Relaxed structures from a DFT study of AlH(CH2CHCH2) adsorbed on Al/Rh-terminated RhAl(110)

They can include metastable forms and reference structures, such as a clean host or a free molecule. Learned potentials proposed many of the starting structures, and made any amorphous part.

A slab (Al33C3H6Rh32), relaxed in rev-vdW-DF2 with the first 32 atoms held:
74
Lattice="10.3569 0 0 -3.4523 9.7646 0 0 0 25" pbc="T T F"
Rh 0.863 1.221 6
Al 3.452 1.221 6
Rh 6.042 1.221 6
Al 8.631 1.221 6
Al 0 3.662 6
Rh 2.589 3.662 6
Al 5.178 3.662 6
Rh 7.768 3.662 6
Rh -0.863 6.103 6
Al 1.726 6.103 6
Rh 4.315 6.103 6
Al 6.905 6.103 6
Al -1.726 8.544 6
Rh 0.863 8.544 6
Al 3.452 8.544 6
Rh 6.042 8.544 6
Al 0 0 8.114
Rh 2.589 0 8.114
Al 5.178 0 8.114
Rh 7.768 0 8.114
Rh -0.863 2.441 8.114
Al 1.726 2.441 8.114
Rh 4.315 2.441 8.114
Al 6.905 2.441 8.114
Al -1.726 4.882 8.114
Rh 0.863 4.882 8.114
Al 3.452 4.882 8.114
Rh 6.042 4.882 8.114
Rh -2.589 7.324 8.114
Al 0 7.324 8.114
Rh 2.589 7.324 8.114
Al 5.179 7.324 8.114
Rh 0.856 1.233 10.191
Al 3.453 1.218 10.24
Rh 6.076 1.198 10.214
Al 0.007 3.673 10.247
Rh 2.585 3.665 10.184
Al 5.175 3.662 10.241
Rh 7.779 3.658 10.192
Rh -0.857 6.099 10.185
Rh 4.308 6.108 10.181
Al 6.906 6.105 10.239
Al -1.722 8.54 10.244
Rh 0.872 8.538 10.182
Rh 6.007 8.567 10.21
Al 8.636 1.229 10.261
Al 1.722 6.097 10.258
Al 3.44 8.527 10.251
Rh 4.297 2.433 12.238
Rh 6.035 4.902 12.238
Rh -2.583 7.303 12.244
Rh -0.838 9.758 12.246
Rh 9.475 2.409 12.323
Rh 0.85 4.859 12.269
Rh 2.59 7.317 12.262
Al 5.165 0.007 12.431
Al 6.854 2.498 12.407
Al 3.448 4.869 12.423
Al -0.008 7.314 12.44
Al 5.198 7.308 12.432
Al -3.371 9.729 12.372
Rh 4.305 9.736 12.425
Al 1.714 2.423 12.481
Al 8.626 4.862 12.47
H 4.085 9.442 14.034
Al 8.717 1.293 14.308
H 5.429 3.162 15.468
H 7.13 3.905 15.571
C 6.493 3.021 15.66
H 6.282 0.984 16.133
C 6.983 1.825 16.062
C 8.414 1.502 16.258
H 9.017 2.348 16.617
H 8.597 0.605 16.859

A slab (Al33C3H6Rh32), relaxed in rev-vdW-DF2 with the first 32 atoms held:
74
Lattice="10.3569 0 0 -3.4523 9.7646 0 0 0 25" pbc="T T F"
Rh 0.863 1.221 6
Al 3.452 1.221 6
Rh 6.042 1.221 6
Al 8.631 1.221 6
Al 0 3.662 6
Rh 2.589 3.662 6
Al 5.178 3.662 6
Rh 7.768 3.662 6
Rh -0.863 6.103 6
Al 1.726 6.103 6
Rh 4.315 6.103 6
Al 6.905 6.103 6
Al -1.726 8.544 6
Rh 0.863 8.544 6
Al 3.452 8.544 6
Rh 6.042 8.544 6
Al 0 0 8.114
Rh 2.589 0 8.114
Al 5.178 0 8.114
Rh 7.768 0 8.114
Rh -0.863 2.441 8.114
Al 1.726 2.441 8.114
Rh 4.315 2.441 8.114
Al 6.905 2.441 8.114
Al -1.726 4.882 8.114
Rh 0.863 4.882 8.114
Al 3.452 4.882 8.114
Rh 6.042 4.882 8.114
Rh -2.589 7.324 8.114
Al 0 7.324 8.114
Rh 2.589 7.324 8.114
Al 5.179 7.324 8.114
Rh 0.872 1.214 10.182
Rh 6.005 1.244 10.212
Al 8.634 1.216 10.244
Rh 2.623 3.639 10.214
Al 0 3.659 10.24
Rh 7.761 3.674 10.19
Rh -0.868 6.106 10.184
Al 1.722 6.104 10.242
Rh 4.327 6.099 10.191
Al 6.912 6.115 10.245
Rh 0.855 8.549 10.181
Al 3.453 8.546 10.24
Rh 6.046 8.54 10.186
Al 3.44 1.204 10.252
Al 5.183 3.669 10.261
Al -1.731 8.538 10.259
Rh -0.838 2.433 12.246
Rh 0.844 4.874 12.238
Rh 2.582 7.342 12.239
Rh 4.321 9.744 12.245
Rh 6.024 4.852 12.32
Rh 7.754 7.299 12.269
Rh -0.863 9.759 12.263
Al 1.713 2.446 12.426
Rh 4.306 2.414 12.431
Al 6.986 2.405 12.372
Al 3.401 4.939 12.399
Al -0.004 7.31 12.424
Al 1.744 9.749 12.436
Al 6.895 9.753 12.439
Al 8.618 4.864 12.48
Al 5.171 7.302 12.48
H 4.055 2.155 14.041
Al 5.272 3.738 14.308
H 1.892 5.491 15.519
H 2.216 3.669 15.718
C 2.603 4.692 15.728
C 3.89 4.961 16.041
H 4.207 6.011 16.03
C 4.961 3.957 16.255
H 4.601 3.01 16.68
H 5.821 4.339 16.815

A slab (Al33C3H6Rh32), relaxed in rev-vdW-DF2 with the first 32 atoms held:
74
Lattice="10.3569 0 0 -3.4523 9.7646 0 0 0 25" pbc="T T F"
Rh 0.863 1.221 6
Al 3.452 1.221 6
Rh 6.042 1.221 6
Al 8.631 1.221 6
Al 0 3.662 6
Rh 2.589 3.662 6
Al 5.178 3.662 6
Rh 7.768 3.662 6
Rh -0.863 6.103 6
Al 1.726 6.103 6
Rh 4.315 6.103 6
Al 6.905 6.103 6
Al -1.726 8.544 6
Rh 0.863 8.544 6
Al 3.452 8.544 6
Rh 6.042 8.544 6
Al 0 0 8.114
Rh 2.589 0 8.114
Al 5.178 0 8.114
Rh 7.768 0 8.114
Rh -0.863 2.441 8.114
Al 1.726 2.441 8.114
Rh 4.315 2.441 8.114
Al 6.905 2.441 8.114
Al -1.726 4.882 8.114
Rh 0.863 4.882 8.114
Al 3.452 4.882 8.114
Rh 6.042 4.882 8.114
Rh -2.589 7.324 8.114
Al 0 7.324 8.114
Rh 2.589 7.324 8.114
Al 5.179 7.324 8.114
Rh 0.872 1.214 10.182
Rh 6.006 1.244 10.212
Al 8.634 1.216 10.244
Rh 2.622 3.639 10.214
Al 0 3.659 10.24
Rh 7.76 3.674 10.19
Rh -0.868 6.106 10.184
Al 1.722 6.104 10.242
Rh 4.327 6.098 10.19
Al 6.912 6.115 10.245
Rh 0.855 8.549 10.181
Al 3.453 8.545 10.24
Rh 6.046 8.54 10.186
Al 3.44 1.204 10.252
Al 5.183 3.669 10.261
Al -1.731 8.538 10.259
Rh -0.838 2.433 12.246
Rh 0.844 4.874 12.238
Rh 2.582 7.341 12.239
Rh 4.321 9.743 12.245
Rh 6.023 4.851 12.321
Rh 7.754 7.299 12.269
Rh -0.863 9.758 12.263
Al 1.713 2.446 12.425
Rh 4.306 2.413 12.43
Al 6.986 2.405 12.372
Al 3.401 4.938 12.398
Al -0.004 7.31 12.424
Al 1.744 9.748 12.436
Al 6.895 9.752 12.439
Al 8.618 4.864 12.48
Al 5.171 7.301 12.481
H 4.053 2.153 14.04
Al 5.272 3.735 14.307
H 1.869 5.444 15.524
H 2.215 3.627 15.722
C 2.59 4.654 15.732
C 3.874 4.938 16.043
H 4.179 5.992 16.031
C 4.957 3.947 16.255
H 4.609 2.995 16.679
H 5.813 4.338 16.815

A slab (Al33C3H6Rh32), relaxed in rev-vdW-DF2 with the first 32 atoms held:
74
Lattice="10.3569 0 0 -3.4523 9.7646 0 0 0 25" pbc="T T F"
Rh 0.863 1.221 6
Al 3.452 1.221 6
Rh 6.042 1.221 6
Al 8.631 1.221 6
Al 0 3.662 6
Rh 2.589 3.662 6
Al 5.178 3.662 6
Rh 7.768 3.662 6
Rh -0.863 6.103 6
Al 1.726 6.103 6
Rh 4.315 6.103 6
Al 6.905 6.103 6
Al -1.726 8.544 6
Rh 0.863 8.544 6
Al 3.452 8.544 6
Rh 6.042 8.544 6
Al 0 0 8.114
Rh 2.589 0 8.114
Al 5.178 0 8.114
Rh 7.768 0 8.114
Rh -0.863 2.441 8.114
Al 1.726 2.441 8.114
Rh 4.315 2.441 8.114
Al 6.905 2.441 8.114
Al -1.726 4.882 8.114
Rh 0.863 4.882 8.114
Al 3.452 4.882 8.114
Rh 6.042 4.882 8.114
Rh -2.589 7.324 8.114
Al 0 7.324 8.114
Rh 2.589 7.324 8.114
Al 5.179 7.324 8.114
Rh 0.877 1.218 10.19
Al 3.46 1.232 10.246
Rh 6.036 1.225 10.185
Al 8.626 1.224 10.243
Al -0.002 3.662 10.24
Rh 2.594 3.659 10.184
Rh 7.759 3.669 10.183
Rh -0.896 6.129 10.214
Al 1.727 6.1 10.242
Rh 4.322 6.098 10.181
Al 3.454 8.546 10.24
Rh 6.075 8.519 10.21
Rh 0.855 8.553 10.193
Al 5.174 3.656 10.258
Al 6.893 6.086 10.251
Al -1.72 8.552 10.261
Rh 7.747 0 12.244
Rh 9.479 2.463 12.245
Rh 0.862 4.863 12.238
Rh 2.61 7.324 12.238
Rh 4.298 2.422 12.269
Rh 6.036 4.881 12.263
Rh -0.888 9.738 12.322
Al 10.296 0.066 12.371
Al 6.898 2.431 12.439
Al -1.715 4.873 12.432
Al 3.441 4.874 12.423
Al 0.071 7.295 12.41
Al 5.158 7.337 12.432
Rh 7.745 7.305 12.427
Al 1.713 2.425 12.48
Al 1.708 9.754 12.47
H 7.541 7.001 14.035
Al -1.69 8.655 14.308
H 1.191 6.229 15.495
H 1.299 8.083 15.591
C 0.69 7.179 15.681
H -1.15 6.279 16.148
C -0.603 7.227 16.076
C -1.403 8.459 16.261
H -0.822 9.319 16.619
H -2.312 8.321 16.857
